Relaxed surfaces of MnCo5 (Cmmm)

Miller indices refer to the conventional cell with roughly a = 8.5 Å, b = 4.0 Å, c = 4.0 Å. A slab's termination, or an adsorbate's site, needn't be the most stable one. Unless it was free, the lattice is the bulk crystal's, which may come from another functional.

A (001) slab (15 Co and 3 Mn atoms, net moment 39.3 μB), relaxed in r2SCAN with the first 6 atoms held:
18
Lattice="4.0043 0 0 -2.0022 4.2489 0 0 0 24.2956" pbc="T T F"
Co 2.002 0 11.146
Co 0 1.448 11.146
Co 2.002 2.8 11.146
Mn 0 0 13.149
Co 2.002 1.426 13.149
Co 0 2.823 13.149
Co 2.002 0 7.239
Co 0 1.422 7.161
Co 2.002 2.827 7.161
Mn 0 0 9.135
Co 2.002 1.45 9.126
Co 0 2.799 9.126
Co 2.002 0 15.175
Co 0 1.406 15.151
Co 2.002 2.843 15.151
Co 2.002 1.487 17.024
Co 0 2.762 17.024
Mn 0 0 17.375

A (311) slab (30 Co and 6 Mn atoms, net moment 78.4 μB), relaxed in r2SCAN:
36
Lattice="5.6643 0 0 -1.4181 6.0084 0 0 0 24.3395" pbc="T T F"
Mn 1.41 0.002 6.962
Co 1.446 3.945 7.184
Co 4.205 3.979 7.183
Co 2.868 2.016 7.28
Co -0.042 2.052 7.283
Co 2.834 5.967 7.276
Co 1.411 1.975 9.141
Co 0.001 4.003 9.108
Co 0.032 0.004 9.151
Co 2.801 0.016 9.158
Co 4.248 1.967 9.181
Mn 2.833 4 9.162
Co 0.002 5.98 11.132
Co 2.832 5.999 11.137
Mn 0.006 2.002 11.186
Co 2.831 2.002 11.183
Co 1.415 4.014 11.171
Co 4.253 4.029 11.193
Co 2.832 3.986 13.146
Co 0.008 0.004 13.157
Mn 2.833 0.005 13.154
Co 1.419 2.035 13.207
Co 4.253 2.016 13.203
Co 0.005 4.001 13.169
Co 1.428 0.031 15.198
Co 4.256 0.039 15.159
Co 0.038 1.99 15.182
Co 2.806 2.003 15.189
Co 1.419 4.012 15.232
Mn 4.252 4.015 15.177
Co 4.251 2.047 17.063
Co 1.463 5.963 17.056
Co 4.217 5.998 17.06
Co 2.88 4.036 17.157
Co -0.025 4.07 17.155
Mn 1.429 2.004 17.378

A (100) slab (15 Co and 3 Mn atoms, net moment 40.1 μB), relaxed in r2SCAN with the first 6 atoms held:
18
Lattice="4.0043 0 0 0 4.0062 0 0 0 25.6009" pbc="T T F"
Mn 0 0 11.389
Co 2.002 2.003 11.389
Co 2.002 0 12.815
Co 0 2.003 12.837
Co 0 0 14.212
Co 2.002 2.003 14.189
Mn 2.002 0 6.976
Co 0 2.003 7.321
Co 0 0 8.536
Co 2.002 2.003 8.568
Co 2.002 0 9.943
Co 0 2.003 9.98
Mn 2.002 0 15.626
Co 0 2.003 15.629
Co 0 0 17.147
Co 2.002 2.003 17.141
Co 2.002 0 18.374
Co 0 2.003 18.378
